Relaxed point defects in SrNb2O4 (Pmmn)

Each is one defect in a periodic cell, named by the atoms that it adds and removes. Nearby atoms may have rearranged, and its site needn't be the most stable one. Unless it was free, the lattice is the bulk crystal's, which may come from another functional.

Nb in place of one Sr atom (Nb33O64Sr15, charge -1, atomic moments summing to 3.2 μB), loosely relaxed in r2SCAN:
112
Lattice="-5.8791 0 10.178 -5.8791 0 -10.178 0 -12.5471 0" pbc="T T T"
O -5.884 -8.051 -10.163
Nb -5.88 -9.384 -8.447
O -7.344 -8.082 -7.613
O -4.397 -8.1 -7.574
Nb -5.88 -3.156 -6.822
Sr -7.325 -0.051 -6.163
Sr -7.348 -6.219 -6.078
Nb -7.346 -9.399 -5.912
Nb -4.404 -9.418 -5.92
O -5.888 -10.75 -5.074
O -2.929 -10.758 -5.071
O -8.804 -10.748 -5.074
O -8.807 -8.062 -5.067
O -5.879 -8.067 -5.067
O -5.869 -4.485 -5.104
O -2.951 -4.478 -5.108
O -5.876 -1.802 -5.117
Nb -7.353 -3.132 -4.26
Nb -4.411 -3.135 -4.269
Sr -4.428 -12.495 -4.076
Sr -4.406 -6.328 -4.081
Nb -8.801 -9.409 -3.358
Nb -5.883 -9.413 -3.358
Nb -2.921 -9.416 -3.357
O -7.343 -4.446 -2.606
O -4.408 -4.436 -2.567
O -7.361 -1.83 -2.575
O -4.409 -1.833 -2.57
O -10.278 -10.707 -2.499
O -7.345 -10.713 -2.511
O -4.4 -10.709 -2.498
O -1.459 -10.717 -2.516
O -10.285 -8.103 -2.503
O -7.337 -8.096 -2.537
O -4.398 -8.108 -2.502
O -1.463 -8.107 -2.528
Nb -8.829 -3.16 -1.74
Nb -5.874 -3.129 -1.735
Nb -2.946 -3.128 -1.735
Sr -7.338 -6.216 -1.014
Sr -1.464 -6.217 -1.017
Sr -7.563 -0.042 -0.886
Sr -1.355 -0.047 -0.947
Nb -10.273 -9.396 -0.826
Nb -7.338 -9.39 -0.829
Nb -4.402 -9.407 -0.832
Nb -1.459 -9.406 -0.82
O -8.802 -10.669 0.017
O -5.892 -10.741 0.019
O -2.918 -10.745 0.023
O -5.874 -8.052 0.014
O -2.922 -8.059 0.013
O -8.797 -8.038 0.015
O -11.744 -4.489 -0.023
O -8.835 -4.509 -0.025
O -5.859 -4.488 -0.032
O -2.953 -4.483 -0.033
O -8.816 -1.891 -0.037
O -11.739 -1.815 0.022
O -5.89 -1.796 -0.024
O -2.939 -1.796 -0.022
O -11.716 -10.728 0.056
Nb -7.348 -3.165 0.82
Nb -1.473 -3.158 0.831
Nb -10.282 -3.144 0.82
Nb -4.412 -3.136 0.817
Sr -4.414 -12.492 0.964
Sr -10.286 -6.329 1.01
Sr -4.399 -6.324 1
Nb -10.838 -12.533 1.428
Nb -8.799 -9.397 1.719
Nb -5.881 -9.397 1.727
Nb -2.928 -9.392 1.73
O -10.278 -10.709 2.537
O -7.347 -4.454 2.498
O -1.48 -4.469 2.494
O -10.286 -4.447 2.524
O -4.419 -4.45 2.521
O -7.346 -1.859 2.481
O -1.493 -1.882 2.498
O -10.303 -1.835 2.504
O -4.411 -1.835 2.516
O -7.333 -10.694 2.553
O -4.403 -10.707 2.58
O -1.483 -10.671 2.565
O -7.342 -8.094 2.567
O -4.406 -8.094 2.596
Nb -2.959 -3.154 3.354
Nb -8.825 -3.14 3.351
Nb -5.872 -3.141 3.352
Sr -7.397 -0.051 4.017
Sr -7.349 -6.22 4.089
Nb -7.344 -9.409 4.264
Nb -4.405 -9.409 4.257
O -5.887 -10.756 5.101
O -8.804 -8.072 5.111
O -5.886 -8.067 5.11
O -5.877 -4.477 5.068
O -2.955 -4.484 5.07
O -8.834 -1.792 5.06
O -5.878 -1.787 5.056
O -2.951 -1.8 5.056
Nb -7.351 -3.126 5.916
Nb -4.415 -3.135 5.906
Sr -4.407 -12.493 6.083
Sr -4.412 -6.329 6.088
Nb -5.883 -9.414 6.821
O -4.42 -4.45 7.601
O -7.35 -4.433 7.58
O -7.342 -1.826 7.593
O -4.407 -1.837 7.61
Nb -5.865 -3.138 8.446

Nb in place of one Sr atom (Nb33O64Sr15, charge -3), loosely relaxed in r2SCAN:
112
Lattice="-5.8791 0 10.178 -5.8791 0 -10.178 0 -12.5471 0" pbc="T T T"
O -5.859 -10.654 -10.138
Nb -5.896 -9.352 -8.447
O -4.42 -4.485 -7.653
O -4.397 -10.651 -7.575
O -4.401 -8.056 -7.572
Nb -5.9 -3.192 -6.819
Sr -7.255 -0.044 -6.24
Sr -7.368 -6.221 -6.068
Nb -7.355 -9.38 -5.915
Nb -4.401 -9.362 -5.9
O -8.805 -10.739 -5.086
O -5.887 -10.707 -5.072
O -2.93 -10.715 -5.074
O -8.817 -8.051 -5.068
O -5.898 -8.028 -5.056
O -5.881 -4.517 -5.094
O -2.951 -4.516 -5.092
O -5.889 -1.835 -5.125
Nb -4.417 -3.154 -4.276
Nb -7.367 -3.14 -4.266
Sr -4.422 -12.497 -4.163
Sr -4.407 -6.324 -4.076
Nb -8.808 -9.408 -3.362
Nb -5.889 -9.399 -3.352
Nb -2.923 -9.404 -3.356
O -7.353 -4.454 -2.612
O -4.416 -4.443 -2.56
O -7.378 -1.829 -2.57
O -4.416 -1.83 -2.59
O -10.285 -10.712 -2.503
O -7.355 -10.708 -2.503
O -4.407 -10.706 -2.52
O -1.458 -10.716 -2.506
O -10.288 -8.097 -2.507
O -7.351 -8.084 -2.541
O -4.403 -8.092 -2.494
Nb -8.839 -3.17 -1.743
Nb -5.884 -3.124 -1.747
Nb -2.952 -3.123 -1.744
Sr -7.329 -6.215 -1.025
Sr -1.496 -6.219 -1.028
Nb -10.285 -9.374 -0.825
Nb -7.346 -9.375 -0.83
Nb -4.406 -9.409 -0.841
Nb -1.464 -9.385 -0.829
Sr -7.635 -0.037 -0.844
Sr -1.208 -0.037 -0.846
O -5.903 -10.74 0.019
O -2.914 -10.741 0.02
O -8.817 -10.635 0.032
O -8.796 -8.008 0.004
O -5.875 -8.039 0
O -2.935 -8.044 0.002
O -0.02 -8.016 0.004
O -8.832 -4.539 -0.036
O -5.858 -4.497 -0.046
O -2.974 -4.496 -0.045
O -8.824 -1.924 -0.024
O -5.904 -1.796 -0.022
O -2.93 -1.795 -0.021
Nb -10.296 -3.187 0.802
Nb -7.352 -3.195 0.816
Nb -1.485 -3.191 0.819
Nb -4.417 -3.139 0.811
Sr -4.414 -12.49 0.955
Sr -10.293 -6.331 0.99
Sr -4.408 -6.32 0.997
Nb -5.874 -9.373 1.719
Nb -2.934 -9.374 1.721
Nb -8.786 -9.348 1.726
Nb -10.363 -12.532 1.906
O -7.319 -10.648 2.541
O -1.496 -10.645 2.549
O -7.333 -4.501 2.489
O -4.42 -4.466 2.516
O -1.501 -4.501 2.49
O -10.286 -1.888 2.531
O -7.34 -1.918 2.483
O -1.503 -1.914 2.486
O -4.419 -1.842 2.51
O -4.405 -10.694 2.568
O -7.327 -8.052 2.559
O -4.404 -8.074 2.593
O -1.48 -8.054 2.559
Nb -5.87 -3.165 3.348
Nb -2.968 -3.167 3.347
Nb -8.817 -3.199 3.362
Sr -7.484 -0.046 3.92
Sr -7.335 -6.223 4.11
Nb -7.335 -9.384 4.262
Nb -4.406 -9.4 4.25
O -5.887 -1.808 5.041
O -2.953 -1.811 5.043
O -5.891 -10.741 5.089
O -5.878 -8.053 5.111
O -8.79 -8.03 5.124
O -5.871 -4.496 5.069
O -2.969 -4.499 5.069
O -8.826 -1.835 5.05
Nb -7.35 -3.137 5.914
Nb -4.422 -3.143 5.903
Sr -4.42 -12.5 6.021
Sr -4.413 -6.329 6.087
Nb -5.885 -9.412 6.816
O -7.342 -8.093 7.639
O -4.42 -4.467 7.596
O -7.362 -4.449 7.569
O -7.338 -1.828 7.609
O -4.418 -1.839 7.608
Nb -5.878 -3.165 8.439
O -5.881 -4.535 10.143
O -5.884 -1.911 10.164

Nb in place of one Sr atom (Nb33O64Sr15, charge +2, atomic moments summing to 0.9 μB), loosely relaxed in r2SCAN:
112
Lattice="-5.8791 0 10.178 -5.8791 0 -10.178 0 -12.5471 0" pbc="T T T"
O -5.874 -8.124 -10.132
Nb -5.892 -9.491 -8.449
O -4.415 -8.203 -7.599
O -7.319 -8.141 -7.618
Nb -5.876 -3.077 -6.827
Sr -7.353 -6.218 -6.117
Sr -7.354 -0.05 -6.088
Nb -4.411 -9.475 -5.922
Nb -7.35 -9.419 -5.909
O -5.898 -10.764 -5.053
O -2.926 -10.763 -5.052
O -8.816 -10.735 -5.063
O -8.803 -8.069 -5.063
O -5.876 -8.101 -5.084
O -2.951 -8.099 -5.083
O -5.868 -4.45 -5.136
O -5.877 -1.788 -5.104
Nb -7.352 -3.132 -4.257
Nb -4.412 -3.129 -4.272
Sr -4.412 -12.499 -4.061
Sr -4.415 -6.33 -4.088
Nb -8.811 -9.41 -3.351
Nb -5.894 -9.416 -3.353
Nb -2.933 -9.414 -3.353
O -7.363 -4.417 -2.578
O -4.412 -4.43 -2.572
O -7.354 -1.833 -2.596
O -4.412 -1.845 -2.566
O -10.292 -10.707 -2.51
O -7.352 -10.711 -2.517
O -4.412 -10.706 -2.489
O -1.475 -10.71 -2.523
O -10.292 -8.124 -2.474
O -7.355 -8.124 -2.503
O -4.414 -8.118 -2.501
O -1.471 -8.121 -2.506
Nb -8.84 -3.101 -1.731
Nb -5.874 -3.13 -1.734
Nb -2.95 -3.132 -1.735
Sr -7.387 -6.218 -0.996
Sr -1.439 -6.218 -0.996
Sr -7.375 -0.055 -0.988
Sr -1.473 -0.057 -1.003
Nb -10.291 -9.455 -0.824
Nb -7.36 -9.436 -0.811
Nb -4.414 -9.411 -0.828
Nb -1.468 -9.436 -0.819
O -5.889 -10.749 0.027
O -2.939 -10.749 0.025
O -8.833 -8.118 0.046
O -5.908 -8.08 0.023
O -2.918 -8.081 0.022
O -5.891 -4.459 -0.024
O -2.934 -4.459 -0.025
O -11.741 -4.421 -0.014
O -8.844 -4.423 -0.011
O -5.869 -1.797 -0.023
O -2.96 -1.797 -0.024
O -11.692 -1.677 0.007
O -8.889 -1.684 0.018
O -11.694 -10.877 0.051
O -8.908 -10.874 0.079
Nb -10.292 -3.077 0.818
Nb -7.355 -3.102 0.837
Nb -4.412 -3.137 0.818
Nb -1.47 -3.098 0.834
Nb -10.333 -12.508 1.021
Sr -4.416 -12.491 1.02
Sr -4.413 -6.327 0.982
Sr -10.295 -6.333 1.059
Nb -8.808 -9.475 1.733
Nb -5.894 -9.407 1.733
Nb -2.931 -9.41 1.734
O -10.28 -1.633 2.431
O -10.278 -10.913 2.499
O -10.291 -4.358 2.51
O -7.376 -4.411 2.49
O -4.41 -4.44 2.513
O -1.444 -4.407 2.487
O -7.323 -1.824 2.503
O -4.412 -1.849 2.523
O -1.498 -1.821 2.501
O -7.319 -10.719 2.576
O -4.412 -10.69 2.595
O -1.505 -10.725 2.574
O -7.379 -8.133 2.563
O -4.41 -8.103 2.588
Nb -8.826 -3.081 3.349
Nb -5.87 -3.14 3.353
Nb -2.951 -3.139 3.353
Sr -7.35 -6.217 4.066
Sr -7.35 -0.049 4.087
Nb -7.354 -9.416 4.27
Nb -4.412 -9.396 4.26
O -8.835 -4.451 5.043
O -5.887 -10.733 5.114
O -5.898 -8.068 5.116
O -5.877 -4.473 5.065
O -2.945 -4.472 5.065
O -8.826 -1.79 5.073
O -5.869 -1.809 5.062
O -2.955 -1.81 5.063
Nb -7.351 -3.134 5.919
Nb -4.412 -3.139 5.91
Sr -4.413 -12.489 6.088
Sr -4.41 -6.329 6.113
Nb -5.893 -9.409 6.826
O -7.342 -4.419 7.596
O -4.412 -4.421 7.629
O -7.352 -1.835 7.577
O -4.413 -1.829 7.593
Nb -5.865 -3.104 8.442

Nb in place of one Sr atom (Nb33O64Sr15, charge -2, atomic moments summing to 2.5 μB), loosely relaxed in r2SCAN:
112
Lattice="-5.8791 0 10.178 -5.8791 0 -10.178 0 -12.5471 0" pbc="T T T"
Nb -5.883 -9.376 -8.442
O -7.36 -10.664 -7.611
O -7.352 -8.074 -7.611
O -4.399 -8.088 -7.569
Nb -5.881 -3.16 -6.824
Sr -7.31 -0.05 -6.176
Sr -7.344 -6.218 -6.076
Nb -7.348 -9.395 -5.906
Nb -4.407 -9.411 -5.916
O -8.805 -10.753 -5.075
O -2.933 -10.752 -5.074
O -5.891 -10.745 -5.075
O -8.809 -8.059 -5.065
O -5.881 -8.059 -5.061
O -2.926 -8.065 -5.062
O -5.87 -4.49 -5.102
O -2.952 -4.483 -5.108
O -5.872 -1.803 -5.12
Nb -7.352 -3.134 -4.263
Nb -4.411 -3.137 -4.273
Sr -4.424 -12.493 -4.091
Sr -4.404 -6.326 -4.08
Nb -8.805 -9.407 -3.355
Nb -5.883 -9.408 -3.353
Nb -2.926 -9.41 -3.352
O -7.34 -4.449 -2.608
O -4.408 -4.439 -2.567
O -7.359 -1.828 -2.574
O -4.407 -1.831 -2.569
O -10.282 -10.706 -2.496
O -7.349 -10.712 -2.509
O -4.404 -10.708 -2.498
O -1.464 -10.713 -2.515
O -10.285 -8.098 -2.504
O -7.341 -8.093 -2.537
O -4.403 -8.099 -2.496
O -1.466 -8.101 -2.528
Nb -8.827 -3.166 -1.744
Nb -5.874 -3.13 -1.74
Nb -2.943 -3.13 -1.739
Sr -7.334 -6.218 -1.018
Sr -1.47 -6.217 -1.016
Sr -7.566 -0.042 -0.88
Sr -1.349 -0.046 -0.943
Nb -10.275 -9.386 -0.824
Nb -7.341 -9.386 -0.824
Nb -4.403 -9.405 -0.829
Nb -1.462 -9.401 -0.816
O -8.816 -10.665 0.026
O -5.9 -10.744 0.02
O -2.917 -10.745 0.024
O -2.926 -8.052 0.015
O -8.794 -8.031 0.015
O -5.874 -8.05 0.016
O -0.01 -8.04 0.014
O -8.831 -4.516 -0.028
O -5.859 -4.492 -0.035
O -2.954 -4.488 -0.035
O -8.817 -1.893 -0.033
O -11.732 -1.822 0.016
O -5.888 -1.794 -0.025
O -2.935 -1.796 -0.023
O -11.714 -10.717 0.057
Nb -7.347 -3.17 0.819
Nb -1.472 -3.163 0.828
Nb -10.28 -3.149 0.815
Nb -4.411 -3.14 0.813
Sr -4.41 -12.491 0.959
Sr -10.285 -6.329 1.005
Sr -4.402 -6.326 1.007
Nb -10.802 -12.528 1.421
Nb -8.803 -9.39 1.725
Nb -5.883 -9.396 1.731
Nb -2.93 -9.389 1.734
O -10.282 -10.693 2.541
O -10.286 -4.454 2.526
O -7.342 -4.463 2.498
O -4.416 -4.454 2.52
O -1.481 -4.474 2.494
O -10.298 -1.851 2.504
O -7.346 -1.865 2.48
O -1.488 -1.888 2.496
O -4.408 -1.837 2.513
O -7.344 -10.687 2.555
O -4.407 -10.711 2.581
O -7.339 -8.089 2.566
O -4.41 -8.094 2.597
Nb -8.822 -3.147 3.347
Nb -5.871 -3.146 3.349
Nb -2.956 -3.157 3.352
Sr -7.403 -0.052 4.01
Sr -7.354 -6.221 4.09
Nb -7.346 -9.406 4.268
Nb -4.408 -9.411 4.259
O -5.894 -10.761 5.102
O -5.886 -8.064 5.111
O -5.874 -4.485 5.067
O -2.955 -4.489 5.07
O -8.831 -1.796 5.057
O -5.875 -1.788 5.056
O -2.946 -1.799 5.056
Nb -7.349 -3.131 5.912
Nb -4.413 -3.141 5.903
Sr -4.406 -12.494 6.085
Sr -4.413 -6.33 6.086
Nb -5.883 -9.41 6.824
O -4.417 -4.458 7.6
O -7.349 -4.44 7.577
O -7.338 -1.828 7.594
O -4.404 -1.843 7.612
Nb -5.864 -3.145 8.442
O -5.866 -4.497 10.151

Nb in place of one O atom (Nb33O63Sr16, charge +1), loosely relaxed in r2SCAN:
112
Lattice="-5.8791 0 10.178 -5.8791 0 -10.178 0 -12.5471 0" pbc="T T T"
Nb -5.891 -9.363 -8.467
O -7.328 -10.688 -7.621
O -4.409 -10.64 -7.611
Nb -4.404 -5.083 -6.801
Nb -5.928 -3.013 -6.831
Sr -7.469 -6.24 -6.094
Sr -7.358 -0.022 -6.104
Nb -7.345 -9.391 -5.925
Nb -4.409 -9.34 -5.948
O -5.813 -4.522 -5.169
O -2.999 -4.519 -5.166
O -8.802 -10.749 -5.081
O -5.872 -10.716 -5.103
O -8.822 -8.075 -5.066
O -5.901 -8.032 -5.064
O -5.855 -1.753 -5.063
O -2.962 -1.753 -5.062
Nb -7.359 -3.121 -4.263
Nb -4.409 -3.116 -4.251
Sr -4.409 -12.467 -4.092
Sr -4.408 -6.381 -3.951
Nb -8.808 -9.421 -3.366
Nb -5.887 -9.414 -3.373
Nb -2.931 -9.414 -3.372
O -7.338 -4.44 -2.617
O -4.408 -4.432 -2.573
O -7.351 -1.843 -2.592
O -4.408 -1.835 -2.566
O -10.288 -10.727 -2.509
O -7.342 -10.73 -2.547
O -4.41 -10.714 -2.509
O -1.476 -10.73 -2.547
O -10.288 -8.117 -2.493
O -7.342 -8.12 -2.537
O -4.409 -8.132 -2.467
O -1.476 -8.119 -2.538
Nb -8.827 -3.142 -1.727
Nb -5.868 -3.138 -1.737
Nb -2.949 -3.138 -1.737
Sr -7.274 -6.227 -1.038
Sr -1.543 -6.227 -1.038
Sr -7.355 -0.063 -1.002
Sr -1.461 -0.063 -1.002
Nb -10.287 -9.438 -0.85
Nb -7.336 -9.431 -0.844
Nb -4.409 -9.437 -0.827
Nb -1.482 -9.431 -0.845
O -5.891 -10.768 0.02
O -2.928 -10.768 0.019
O -8.805 -10.749 0.019
O -0.013 -10.748 0.019
O -8.771 -8.091 -0.045
O -5.879 -8.086 0.01
O -2.939 -8.086 0.01
O -0.047 -8.091 -0.045
O -8.799 -4.491 -0.038
O -5.859 -4.484 -0.026
O -2.957 -4.484 -0.026
O -8.819 -1.818 -0.014
O -5.863 -1.812 -0.041
O -2.953 -1.811 -0.041
Sr -10.288 -6.389 0.549
Nb -7.342 -3.137 0.816
Nb -4.408 -3.143 0.816
Nb -1.474 -3.136 0.816
Nb -10.288 -3.181 0.868
Sr -10.289 -12.482 1.001
Sr -4.409 -12.502 1.003
Sr -4.409 -6.339 1.013
Nb -8.807 -9.362 1.711
Nb -5.888 -9.415 1.726
Nb -2.931 -9.416 1.726
O -7.272 -1.778 2.427
O -1.542 -1.777 2.427
O -7.327 -8.085 2.546
O -1.491 -8.086 2.546
O -10.289 -7.967 2.522
O -7.359 -4.399 2.519
O -4.408 -4.441 2.529
O -1.459 -4.398 2.518
O -10.287 -1.771 2.533
O -4.408 -1.832 2.516
O -7.37 -10.688 2.557
O -4.41 -10.719 2.591
O -4.409 -8.114 2.59
Nb -8.769 -3.012 3.348
Nb -5.852 -3.115 3.355
Nb -2.963 -3.115 3.355
Sr -7.226 -6.239 4.086
Sr -7.337 -0.022 4.074
Nb -7.352 -9.391 4.253
Nb -4.409 -9.418 4.253
O -8.825 -10.716 5.075
O -5.895 -10.749 5.098
O -5.875 -8.075 5.113
O -8.796 -8.032 5.114
O -5.86 -4.451 5.075
O -2.957 -4.451 5.074
O -5.865 -1.779 5.078
O -2.95 -1.779 5.079
Nb -7.337 -3.121 5.914
Nb -4.408 -3.122 5.922
Sr -4.409 -12.491 6.095
Sr -4.407 -6.33 6.12
Nb -5.889 -9.421 6.812
O -7.357 -4.44 7.561
O -4.408 -4.445 7.619
O -7.343 -1.842 7.585
O -4.407 -1.834 7.626
Nb -5.869 -3.141 8.45
O -5.897 -4.491 10.141
O -5.876 -1.817 10.163

Nb in place of one O atom (Nb33O63Sr16, charge -1, atomic moments summing to 1.3 μB), loosely relaxed in r2SCAN:
112
Lattice="-5.8791 0 10.178 -5.8791 0 -10.178 0 -12.5471 0" pbc="T T T"
Nb -5.89 -9.43 -8.454
O -7.349 -10.726 -7.608
O -4.41 -10.727 -7.592
O -4.409 -1.784 -7.632
Nb -4.406 -5.066 -6.808
Nb -5.938 -3.025 -6.814
Sr -7.409 -6.219 -6.169
Sr -7.342 -0.058 -6.085
Nb -7.346 -9.413 -5.914
Nb -4.41 -9.404 -5.934
O -8.806 -10.757 -5.068
O -5.883 -10.75 -5.074
O -2.936 -10.75 -5.075
O -8.813 -8.078 -5.066
O -5.89 -8.069 -5.064
O -2.929 -8.069 -5.065
O -5.856 -4.513 -5.1
O -2.959 -4.51 -5.1
O -5.855 -1.755 -5.027
O -2.962 -1.754 -5.026
Nb -7.359 -3.127 -4.246
Nb -4.408 -3.126 -4.234
Sr -4.409 -12.496 -4.066
Sr -4.407 -6.368 -3.971
Nb -8.807 -9.421 -3.357
Nb -5.888 -9.424 -3.359
Nb -2.931 -9.424 -3.36
O -7.347 -4.45 -2.593
O -7.349 -1.839 -2.579
O -10.289 -10.727 -2.505
O -7.346 -10.736 -2.534
O -4.41 -10.724 -2.492
O -1.473 -10.736 -2.534
O -10.289 -8.117 -2.491
O -7.343 -8.12 -2.521
O -4.41 -8.136 -2.47
O -1.476 -8.12 -2.521
O -4.408 -4.444 -2.549
O -10.287 -1.828 -2.539
O -4.409 -1.838 -2.541
Nb -8.829 -3.142 -1.714
Nb -5.871 -3.146 -1.723
Nb -2.946 -3.145 -1.723
Sr -7.327 -6.223 -1
Sr -1.491 -6.223 -1
Sr -7.349 -0.078 -0.992
Sr -1.469 -0.078 -0.992
Nb -10.289 -9.447 -0.837
Nb -7.341 -9.439 -0.83
Nb -4.41 -9.435 -0.82
Nb -1.479 -9.439 -0.83
O -8.804 -10.78 0.014
O -5.887 -10.775 0.023
O -2.933 -10.775 0.023
O -0.016 -10.779 0.014
O -8.784 -8.123 -0.007
O -5.885 -8.089 0.024
O -2.934 -8.089 0.024
O -0.035 -8.123 -0.007
O -8.801 -4.487 -0.033
O -5.862 -4.494 -0.015
O -2.956 -4.494 -0.015
O -8.815 -1.808 -0.011
O -5.856 -1.795 -0.041
O -2.962 -1.794 -0.041
Sr -10.289 -6.374 0.72
Nb -7.339 -3.124 0.828
Nb -4.409 -3.135 0.825
Nb -1.48 -3.124 0.828
Nb -10.288 -3.195 0.892
Sr -10.289 -12.534 0.986
Sr -4.41 -12.508 1.007
Sr -4.409 -6.324 1.014
Nb -8.809 -9.43 1.724
Nb -5.888 -9.43 1.735
Nb -2.932 -9.43 1.735
O -7.252 -1.746 2.416
O -1.563 -1.746 2.417
O -10.289 -8.132 2.541
O -7.275 -4.356 2.523
O -4.409 -4.429 2.536
O -1.545 -4.356 2.523
O -4.408 -1.8 2.524
O -7.35 -10.726 2.57
O -4.41 -10.727 2.6
O -7.341 -8.13 2.553
O -4.41 -8.116 2.594
O -1.479 -8.13 2.553
Nb -5.842 -3.087 3.366
Nb -2.975 -3.087 3.366
Nb -8.758 -3.021 3.365
Sr -7.286 -6.219 4.01
Sr -7.353 -0.057 4.094
Nb -7.352 -9.413 4.264
Nb -4.409 -9.421 4.262
O -5.892 -10.757 5.11
O -5.885 -8.078 5.113
O -5.861 -4.452 5.076
O -2.955 -4.452 5.077
O -5.861 -1.767 5.102
O -2.955 -1.767 5.102
Nb -7.337 -3.127 5.932
Nb -4.409 -3.124 5.934
Sr -4.409 -12.5 6.103
Sr -4.409 -6.32 6.095
Nb -5.891 -9.42 6.821
O -4.408 -4.451 7.622
O -7.348 -4.45 7.586
O -7.345 -1.838 7.599
Nb -5.867 -3.142 8.464
O -5.896 -4.487 10.146
O -5.882 -1.808 10.166

Nb in place of one O atom (Nb33O63Sr16, charge -3), loosely relaxed in r2SCAN:
112
Lattice="-5.8791 0 10.178 -5.8791 0 -10.178 0 -12.5471 0" pbc="T T T"
Nb -5.888 -9.438 -8.452
O -4.41 -10.752 -7.608
O -7.355 -10.729 -7.607
O -4.407 -8.169 -7.619
O -7.343 -8.129 -7.616
Nb -5.911 -2.947 -6.94
Nb -4.426 -4.788 -6.645
Sr -7.312 -6.164 -6.162
Sr -7.329 -0.092 -6.084
Nb -7.343 -9.424 -5.911
Nb -4.409 -9.447 -5.928
O -8.81 -10.758 -5.068
O -5.889 -10.784 -5.071
O -2.93 -10.786 -5.071
O -8.804 -8.08 -5.067
O -5.878 -8.127 -5.056
O -2.937 -8.129 -5.058
O -5.834 -1.802 -5.039
O -2.985 -1.808 -5.041
O -5.907 -4.734 -4.768
O -2.907 -4.711 -4.795
Nb -7.336 -3.167 -4.255
Nb -4.412 -3.235 -4.223
Sr -4.409 -0.018 -4.073
Sr -4.399 -6.416 -3.942
Nb -5.887 -9.459 -3.354
Nb -2.931 -9.46 -3.355
Nb -8.808 -9.414 -3.359
O -7.38 -4.44 -2.559
O -7.335 -1.828 -2.608
O -4.409 -10.768 -2.479
O -10.289 -10.716 -2.505
O -7.362 -10.738 -2.526
O -4.409 -8.19 -2.46
O -10.289 -8.099 -2.506
O -7.33 -8.127 -2.522
O -1.488 -8.125 -2.523
O -4.406 -4.465 -2.485
O -4.41 -1.846 -2.543
Nb -8.829 -3.124 -1.733
Nb -5.87 -3.146 -1.725
Nb -2.948 -3.144 -1.726
Sr -7.355 -6.203 -1.002
Sr -1.462 -6.201 -1
Sr -7.314 -0.084 -1.01
Sr -1.503 -0.082 -1.008
Nb -4.409 -9.454 -0.809
Nb -10.288 -9.418 -0.84
Nb -7.342 -9.429 -0.825
Nb -1.476 -9.427 -0.825
O -8.8 -1.761 -0.058
O -5.836 -1.771 -0.066
O -2.986 -1.767 -0.068
O -8.801 -10.762 -0.001
O -5.89 -10.774 0.037
O -2.927 -10.773 0.038
O -0.019 -10.76 0.001
O -8.795 -8.098 0.011
O -5.882 -8.088 0.023
O -2.936 -8.086 0.023
O -0.021 -8.096 0.01
O -8.806 -4.474 -0.047
O -5.868 -4.5 -0.021
O -2.952 -4.5 -0.022
Nb -10.286 -3.163 0.843
Nb -7.324 -3.09 0.804
Nb -4.41 -3.13 0.808
Nb -1.497 -3.086 0.8
Sr -10.289 -12.511 0.896
Sr -10.288 -6.333 0.916
Sr -4.409 -12.524 1.036
Sr -4.41 -6.306 1.011
Nb -8.809 -9.441 1.726
Nb -5.888 -9.424 1.74
Nb -2.93 -9.423 1.741
O -7.154 -1.68 2.369
O -1.671 -1.671 2.364
O -4.408 -4.434 2.519
O -7.262 -4.334 2.472
O -1.556 -4.326 2.467
O -4.411 -1.806 2.526
O -10.274 -1.679 2.463
O -7.343 -10.732 2.57
O -4.409 -10.718 2.603
O -7.353 -8.131 2.561
O -4.409 -8.111 2.593
Nb -8.787 -2.968 3.249
Nb -2.972 -3.086 3.35
Nb -5.846 -3.089 3.352
Sr -7.391 -6.168 4.015
Sr -7.373 -0.095 4.09
Nb -7.353 -9.427 4.266
Nb -4.409 -9.414 4.264
O -5.888 -10.76 5.11
O -5.894 -8.08 5.11
O -5.856 -4.463 5.062
O -2.963 -4.462 5.061
O -5.869 -1.771 5.089
O -2.949 -1.771 5.09
Nb -7.358 -3.163 5.924
Nb -4.408 -3.123 5.916
Sr -4.409 -6.301 6.047
Sr -4.41 -12.508 6.088
Nb -5.89 -9.414 6.818
O -7.319 -4.438 7.616
O -4.409 -4.445 7.604
O -7.36 -1.826 7.57
O -4.407 -1.81 7.611
O -7.335 -10.738 7.652
Nb -5.865 -3.122 8.445
O -5.891 -4.472 10.131
O -5.894 -1.758 10.119
